Relaxed structures: amorphous In50Zn35Sn10Zr5 oxide

A learned potential made each cell by melting and quenching, and DFT then relaxed it at 0 K.

A cell of the glass, with its volume free (In20O56Sn4Zn14Zr2), relaxed in r2SCAN+rVV10:
96
Lattice="10.7637 0 0 0 10.7637 0 0 0 10.7637" pbc="T T T"
Zn 3.939 8.649 0.021
O 0.326 3.527 0.15
Sn 9.27 4.598 0.115
O 1.977 6.268 0.31
O 2.129 9.13 0.292
O 5.205 10.195 0.251
O 5.712 2.22 0.384
O 4.118 4.638 0.5
Zn 1.498 0.059 0.728
O 7.427 5.36 0.757
Zn 3.848 2.764 0.877
O 4.979 7.251 0.868
In 9.812 1.781 0.953
O 10.138 6.155 1.025
O 7.636 8.657 1.291
Zn 1.025 4.945 1.461
In 5.97 0.741 1.785
Zn 8.564 7 1.76
O 8.252 0.664 2.038
In 3.552 6.12 1.961
O 10.568 8.681 1.987
O 0.498 0.887 2.161
O 9.05 3.562 2.276
In 5.968 8.269 2.505
Zn 8.918 9.642 2.509
O 3.396 2.072 2.685
In 6.769 4.579 2.695
O 1.014 3.742 3.014
O 1.777 6.232 3.021
O 6.272 2.54 3.153
O 7.113 6.614 3.196
O 5.515 10.142 3.26
O 4.063 7.836 3.415
O 4.727 4.957 3.47
Sn 0.514 7.65 3.499
Sn 1.537 1.826 3.563
In 8.245 1.991 3.668
O 9.763 6.318 3.711
Sn 10.13 4.323 4.007
O 8.541 8.7 4.223
In 4.436 2.893 4.324
In 3.774 9.728 4.496
O 1.972 0.096 4.564
O 10.245 2.282 4.614
O 8.086 4.375 4.583
In 4.333 6.516 5.021
Zr 8.139 6.784 5.107
O 1.252 8.265 5.169
O 7.973 0.85 5.323
O 2.421 2.677 5.266
O 4.456 0.787 5.432
O 0.015 5.016 5.807
O 6.238 7.014 5.809
Zn 8.303 9.699 5.875
O 5.576 3.258 6.061
O 3.444 5.161 6.233
O 3.861 8.305 6.195
Zn 2.662 0.947 6.282
In 6.187 1.082 6.533
Zn 7.285 4.021 6.469
In 1.691 4.135 6.538
In 9.604 1.628 6.569
O 9.167 7.925 6.613
O 8.193 5.612 6.941
In 0.336 8.771 6.911
O 6.765 9.9 7.022
O 9.937 10.474 7.211
O 7.863 2.405 7.506
Zn 9.767 4.577 7.501
In 5.624 8.289 7.464
O 0.099 2.939 7.612
In 4.575 4.133 7.738
O 2.192 0.674 8.046
Zn 3.002 7.64 7.952
O 5.162 1.639 8.335
O 1.181 7.634 8.387
O 2.581 3.773 8.492
In 8.642 7.144 8.492
O 4.226 6.169 8.686
O 4.145 9.032 8.828
O 6.258 4.197 8.957
O 9.706 5.502 9.17
O 6.743 7.627 9.201
Zn 9.446 10.431 9.181
In 3.885 0.301 9.307
In 1.242 2.2 9.284
Zr 6.867 2.163 9.487
O 7.665 0.279 9.67
O 9.606 8.556 9.689
Zn 2.8 5.216 9.771
O 10.756 0.694 10.182
In 5.778 5.852 10.193
Zn 6.942 9.353 10.327
O 8.55 2.839 10.386
In 0.568 7.794 10.592
O 2.743 1.47 10.665

A cell of the glass, with its volume free (In20O56Sn4Zn14Zr2), relaxed in r2SCAN+rVV10:
96
Lattice="10.6808 0 0 0 10.6808 0 0 0 10.6808" pbc="T T T"
O 10.239 4.793 0.031
O 5.931 3.846 0.144
O 7.917 9.414 0.209
Zn 4.503 5.151 0.252
Zn 9.294 2.991 0.528
In 6.64 7.634 0.546
O 2.992 10.272 0.676
O 3.15 2.175 0.864
O 2.586 5.052 0.871
O 0.261 7.289 1.049
Sn 1.527 8.935 0.957
Zn 4.949 10.06 0.993
In 8.439 0.351 1.416
In 5.251 2.377 1.406
In 1.434 3.305 1.377
Sn 9.555 5.917 1.626
O 5.349 6.302 1.59
O 8.309 4.31 1.927
O 5.981 8.871 2.138
O 9.911 1.819 2.284
O 7.129 1.711 2.441
O 2.563 7.903 2.485
Zn 2.288 5.996 2.564
O 4.723 0.661 2.653
In 2.703 0.856 2.7
O 0.44 4.923 2.728
O 1.117 10.109 2.775
Zn 4.547 7.811 2.943
In 6.486 5.185 2.984
O 8.497 6.818 3.077
O 8.787 9.979 3.168
O 5.26 3.497 3.259
O 1.919 2.697 3.379
In 8.655 2.964 3.556
Zn 10.283 0.412 3.685
In 7.357 8.61 3.796
Zr 6.084 1.17 4.195
O 5.961 6.856 4.216
O 2.867 5.326 4.312
In 1.838 8.934 4.428
Sn 1.112 4.185 4.631
O 7.655 4.562 4.716
Zn 3.981 3.571 4.772
O 3.771 8.373 4.796
O 6.116 9.988 4.795
O 2.774 0.1 4.989
O 10.093 3.237 5.121
O 7.8 1.783 5.164
In 8.893 6.182 5.163
O 4.749 1.874 5.502
O 0.222 5.846 5.454
O 10.484 0.653 5.609
In 4.388 6.593 5.62
O 8.399 8.186 5.616
O 2.234 3.324 6.111
O 0.658 8.61 6.107
In 1.779 1.274 6.312
O 4.893 4.683 6.292
In 4.602 9.841 6.261
Zn 6.785 4.455 6.513
Zr 9.048 2.233 6.735
In 9.591 9.638 6.665
In 0.978 6.786 7.114
O 5.351 7.924 7.11
O 7.944 5.901 7.22
O 2.985 6.834 7.225
Zn 7.221 7.751 7.239
Zn 5.479 1.94 7.28
O 6.144 0.152 7.44
O 7.192 2.926 7.669
In 3.602 4.521 7.949
O 9.393 0.673 7.954
O 9.761 3.661 8
O 3.476 9.852 8.107
O 8.382 8.882 8.281
O 1.565 1.338 8.374
O 4.194 2.623 8.542
O 1.644 4.866 8.526
Sn 3.99 7.931 8.745
Zn 0.811 3.162 8.782
O 10.479 6.968 8.795
In 9.047 5.407 8.935
O 4.522 5.987 9.206
In 6.963 10.305 9.218
Zn 10.61 0.696 9.512
In 3.372 0.942 9.593
Zn 6.74 2.677 9.582
Zn 9.455 8.413 9.935
O 5.433 8.724 9.944
O 2.416 7.846 10.076
In 1.311 6.088 10.193
O 8.231 1.6 10.348
O 5.477 0.848 10.398
O 0.402 2.34 10.527
O 8.339 6.607 10.641
O 0.036 9.799 10.58

A cell of the glass, with its volume free (In20O56Sn4Zn14Zr2), relaxed in r2SCAN+rVV10:
96
Lattice="10.6491 0 0 0 10.6491 0 0 0 10.6491" pbc="T T T"
In 4.889 10.305 0.112
O 5.32 5.475 0.263
In 1.437 8.106 0.286
O 3.267 3.851 0.418
O 9.049 9.033 0.353
In 2.426 1.876 0.461
Zn 9.015 3.01 0.616
O 5.628 8.28 0.587
Zn 10.15 10.627 0.691
O 6.938 3.249 0.857
Zn 7.066 5.221 1.05
O 6.692 10.481 1.143
O 3.019 7.038 1.189
Zr 7.456 8.47 1.458
O 9.259 1.37 1.646
In 0.709 5.143 1.707
O 0.756 9.453 1.782
O 3.585 10.326 1.811
In 4.063 5.099 1.935
In 7.103 1.55 2.143
O 9.771 3.988 2.223
O 1.609 1.752 2.384
Zn 4.128 8.405 2.419
O 7.378 6.325 2.677
O 4.775 3.304 2.962
O 2.223 4.726 3.015
O 0.444 6.84 2.955
O 8.378 9.333 3.088
Sn 2.033 10.471 3.073
O 5.895 8.449 3.271
In 10.189 1.996 3.452
In 10.232 8.62 3.535
O 4.244 6.403 3.552
In 8.467 4.768 3.678
O 8.064 2.663 3.836
O 6.015 0.997 3.916
In 2.845 2.871 3.867
O 2.67 8.727 3.961
O 0.15 0.017 4.142
In 2.185 6.662 4.177
Sn 6.019 6.696 4.413
In 6.885 9.826 4.529
O 2.891 0.81 4.605
Sn 5.898 2.875 4.664
O 6.66 4.771 4.796
O 0.911 2.839 4.876
O 9.582 5.474 5.218
O 7.462 7.67 5.416
O 4.048 3.175 5.64
O 10.305 8.288 5.662
Zn 3.544 9.955 5.653
O 1.999 5.684 5.98
O 5.341 9.319 5.96
Zn 10.118 10.221 6.059
Zn 1.852 1.605 6.243
O 5.07 6.141 6.241
O 8.139 10.569 6.156
In 0.315 4.312 6.296
Sn 9 6.956 6.498
O 6.498 2.729 6.615
Zn 3.624 4.816 6.727
O 2.66 8.604 6.89
O 9.717 2.722 7.02
Zn 4.341 7.71 7.02
Zn 6.324 4.726 7.13
O 0.622 0.493 7.286
O 3.314 0.677 7.289
In 8.025 1.619 7.499
Zn 1.482 7.179 7.522
In 6.726 9.472 7.51
O 10.518 6.049 7.671
O 1.615 3.329 7.794
O 7.859 5.683 7.773
In 4.78 1.934 7.857
O 8.402 8.289 8.022
O 4.821 3.961 8.372
In 2.085 10.032 8.441
O 6.332 0.61 8.457
O 5.593 7.954 8.519
O 3.002 6.249 8.597
Zr 0.023 2.092 8.8
O 0.662 8.521 9.029
O 9.199 0.673 9.057
Zn 7.134 7.013 9.069
Zn 9.552 9.378 9.122
O 9.085 3.449 9.443
In 9.478 5.476 9.388
In 2.133 4.598 9.458
O 3.274 9.111 9.922
O 1.108 0.606 10.046
In 4.291 7.166 10.049
O 4.289 1.572 10.103
Zn 5.195 3.49 10.339
O 0.811 3.213 10.446
O 0.643 6.013 10.497
O 8.105 6.481 10.636

A cell of the glass, with its volume free (In20O56Sn4Zn14Zr2), relaxed in r2SCAN+rVV10:
96
Lattice="10.7055 0 0 0 10.7055 0 0 0 10.7055" pbc="T T T"
Zn 1.879 4.263 0.028
Zn 4.898 2.937 0.173
O 8.425 7.5 0.166
In 4.729 5.993 0.25
O 0.635 8.108 0.307
O 6.903 9.969 0.267
O 9.475 4.649 0.453
In 1.708 0.976 0.773
O 6.724 2.642 0.83
Zn 2.69 8.694 0.808
In 8.573 0.314 1.006
O 3.695 1.976 1.445
O 3.384 7.06 1.374
O 4.517 9.862 1.467
O 6.228 6.978 1.828
O 1.398 4.7 1.916
Zn 8.116 6.566 1.925
Zn 6.194 8.903 1.892
O 4.73 4.559 1.958
O 1.799 9.995 2.06
Zn 0.284 8.669 2.192
O 9.145 1.927 2.303
In 10.092 3.829 2.34
O 10.138 6.729 2.343
Zn 6.536 3.778 2.441
O 1.075 2.129 2.545
In 5.196 0.881 2.551
O 9.649 9.967 2.696
In 2.886 3.471 2.832
O 8.114 4.796 2.897
O 7.05 10.487 2.911
In 4.593 6.45 3.083
Sn 10.489 0.933 3.561
In 3.007 9.466 3.745
O 6.123 2.395 3.786
Zr 0.833 6.172 3.773
O 1.334 8.169 3.941
O 4.783 8.338 3.944
O 3.89 0.582 4.048
O 2.804 5.816 4.037
Zn 8.404 9.25 4.015
O 0.176 4.315 4.382
Zn 7.418 1.111 4.526
Zn 7.411 5.6 4.488
O 7.623 7.576 4.57
O 5.503 5.099 4.653
O 1.113 0.164 4.782
O 3.355 3.246 4.849
O 9.249 1.33 5.092
Sn 5.329 3.143 5.511
In 2.775 1.061 5.727
In 5.97 8.525 5.68
O 9.528 9.174 5.724
O 6.778 10.431 5.818
In 3.68 5.581 5.89
O 0.28 6.788 5.855
In 0.948 9.025 6.02
O 3.001 9.608 6.049
Zn 0.888 3.695 6.094
O 7.86 5.378 6.336
O 7.054 2.496 6.419
In 8.955 7.249 6.459
O 4.491 1.711 6.734
O 4.68 7.177 6.725
In 9.122 0.187 6.932
O 1.748 2.264 7.112
O 4.901 4.322 7.186
O 2.241 4.914 7.164
Zr 8.521 3.655 7.387
O 10.318 4.562 7.37
O 7.211 7.798 7.415
In 6.097 0.694 7.644
Zn 3.633 8.637 7.664
O 0.372 10.455 7.676
In 6.207 5.91 7.814
Sn 0.833 6.165 7.824
O 1.806 7.982 7.945
O 9.424 2.021 8.038
In 3.406 3.054 8.289
O 9.933 7.278 8.528
O 5.131 9.592 8.456
O 7.815 10.489 8.48
Zn 0.501 1.676 8.625
O 7.452 4.417 8.875
O 4.913 1.694 9.317
In 7.196 8.605 9.37
In 0.63 9.351 9.365
O 5.756 6.956 9.541
O 1.02 5.646 9.757
O 1.763 2.451 9.91
O 3.798 4.34 9.996
O 2.553 10.112 10.092
In 4.647 10.549 10.226
O 10.446 0.298 10.618
Zn 7.9 3.763 10.589
Sn 10.131 6.534 10.592

A cell of the glass, with its volume free (In20O56Sn4Zn14Zr2), relaxed in r2SCAN+rVV10:
96
Lattice="10.8166 0 0 0 10.8166 0 0 0 10.8166" pbc="T T T"
O 8.298 8.623 0.038
In 2.358 2.91 0.237
O 0.611 4.2 0.323
O 0.066 7.537 0.343
In 4.39 5.467 0.416
O 8.793 5.444 0.833
O 7.344 0.616 0.882
O 10.632 10.05 1.335
O 6.135 4.554 1.443
Zn 9.209 7.235 1.422
In 6.866 9.317 1.446
O 4.644 1.379 1.668
O 3.283 4.111 1.737
O 2.805 9.008 1.738
Zn 3.216 0.136 1.762
O 1.909 1.646 1.901
O 9.517 2.209 1.949
O 4.884 6.86 1.906
Zn 0.926 8.524 1.873
In 9.955 4.292 2.039
In 0.184 0.844 2.61
O 7.618 7.609 2.556
In 4.931 3.12 2.697
Sn 7.944 1.29 2.788
Sn 6.49 5.999 2.939
O 5.338 9.528 2.863
O 10.582 7.577 3.093
Zn 1.988 3.33 3.178
O 8.074 10.162 3.204
Sn 3.972 8.06 3.322
O 0.548 4.589 3.498
O 6.543 2.275 3.675
O 8.239 5.02 3.671
Zn 9.59 9.007 3.935
O 2.807 6.505 4.02
O 5.565 4.665 4.156
O 3.565 2.992 4.336
Zn 0.88 6.506 4.28
O 0.01 10.452 4.315
O 5.558 7.242 4.504
In 6.685 8.993 4.477
O 8.857 1.773 4.636
O 0.933 2.108 4.598
O 3.33 9.257 4.858
In 7.287 3.722 5.169
In 3.821 5.075 5.224
Zn 8.728 6.307 5.152
O 8.483 8.217 5.348
Zn 1.513 9.743 5.255
Zn 0.347 3.994 5.515
O 10.502 5.819 5.775
O 6.094 10.463 5.754
In 2.718 2.01 5.94
Zn 7.514 0.853 5.978
Zr 10.336 1.154 5.963
O 1.226 8.061 6.182
O 2.213 4.091 6.37
O 7.564 5.424 6.433
Zn 3.128 8.19 6.538
O 1.435 0.404 6.673
O 7.122 2.491 6.807
O 9.028 10.708 6.774
O 10.417 2.865 7.003
O 3.886 6.528 6.991
O 4.869 4.29 7.126
Zn 8.457 8.933 7.209
In 5.98 6.198 7.429
In 0.096 6.963 7.45
O 3.961 1.222 7.497
In 5.338 10.056 7.581
O 6.618 8.273 7.793
In 5.505 2.578 8.064
In 2.979 4.951 8.147
O 3.603 9.192 8.229
O 9.666 8.152 8.522
O 0.919 5.444 8.647
In 2.134 0.322 8.663
O 6.43 0.439 8.858
In 10.761 3.501 8.992
O 1.566 2.236 9.25
O 9.901 0.276 9.469
O 6.187 6.027 9.627
In 8.198 1.3 9.733
O 8.865 3.256 9.663
Zn 6.86 7.934 9.72
O 1.416 9.393 9.662
O 3.725 4.028 9.814
O 6.268 2.718 10.005
Sn 10.233 9.29 10.206
O 2.95 6.798 10.344
Zr 3.339 8.788 10.295
O 3.4 0.191 10.424
In 7.379 4.476 10.495
Zn 1.074 6.024 10.591
O 5.385 9.084 10.633
In 5.401 0.827 10.688

A cell of the glass, with its volume free (In20O56Sn4Zn14Zr2), relaxed in r2SCAN+rVV10:
96
Lattice="10.7367 0 0 0 10.7367 0 0 0 10.7367" pbc="T T T"
Sn 5.166 1.458 0.025
O 7.09 0.883 0.299
In 5.451 7.16 0.255
O 10.21 0.239 0.467
O 5.466 3.359 0.516
O 7.153 5.95 0.522
O 9.99 6.073 0.463
In 1.286 1.505 0.561
Zr 3.05 9.461 0.56
Sn 3.118 4.12 0.778
O 8.488 8.591 0.935
O 8.793 3.297 1.041
O 4.85 10.462 0.972
In 0.979 7.014 1.387
In 6.848 9.995 1.594
In 7.006 4.124 1.75
O 2.298 0.156 1.819
O 1.334 3.208 1.847
O 3.115 7.963 1.961
O 6.054 8.053 2.047
In 10.093 4.405 2.234
Zn 9.711 9.935 2.218
Zn 7.946 7.165 2.289
O 3.778 4.716 2.511
O 0.218 8.471 2.734
O 8.204 5.337 3.023
O 0.69 5.829 3.134
Zn 1.553 9.787 3.13
O 8.028 10.658 3.17
O 6.208 2.944 3.299
Zn 4.334 3.072 3.503
In 4.59 8.147 3.545
O 0.004 0.423 3.559
Zn 1.1 2.114 3.753
O 10.087 3.2 3.941
O 8.536 7.901 4.023
In 2.528 5.353 4.064
O 5.325 10.057 4.106
Zn 10.393 7.293 4.332
O 2.954 2.101 4.425
In 8.961 1.449 4.524
O 3.233 7.138 4.729
Zn 7.794 6.211 4.851
In 7.238 9.338 4.902
O 2.296 9.925 4.888
O 6.054 7.51 4.997
O 4.357 4.518 5.131
Zn 6.283 3.486 5.159
In 3.991 0.401 5.251
Zn 10.536 4.23 5.581
In 0.278 10.269 5.643
O 1.714 4.352 5.665
O 0.029 1.634 5.844
O 9.591 5.931 5.771
O 8.915 10.282 5.771
O 7.755 2.438 5.99
O 0.505 8.167 6.003
Zn 5.053 6.158 6.05
O 6.779 5.125 6.163
O 4.924 2.009 6.302
In 2.568 8.283 6.315
Zr 3.257 3.36 6.545
O 3.682 9.95 7.105
O 6.705 10.012 7.095
Zn 10.25 6.988 7.329
In 8.158 4.301 7.425
O 4.099 7.244 7.397
In 6.629 1.419 7.54
O 10.173 3.746 7.545
O 2.102 2.086 7.642
Zn 8.64 9.932 7.703
Sn 0.052 1.831 7.824
O 0.385 10.537 7.803
O 3.887 4.466 8.074
O 1.089 6.237 8.223
In 5.268 8.96 8.203
Zn 3.09 0.606 8.377
O 8.795 1.092 8.435
O 6.9 3.215 8.719
O 8.947 5.8 8.706
O 9.442 8.449 8.75
O 5.048 0.752 8.918
In 2.987 6.323 8.988
Zn 5.397 4.212 9.306
O 6.682 7.911 9.412
In 0.037 4.851 9.466
In 0.187 9.648 9.67
O 0.119 2.622 9.798
O 4.043 8.297 9.854
O 2.105 10.727 9.911
Sn 8.457 7.167 10.124
In 8.854 1.757 10.441
O 4.338 5.506 10.43
O 1.389 8.293 10.597
O 3.23 2.318 10.681
O 1.766 5.339 10.724
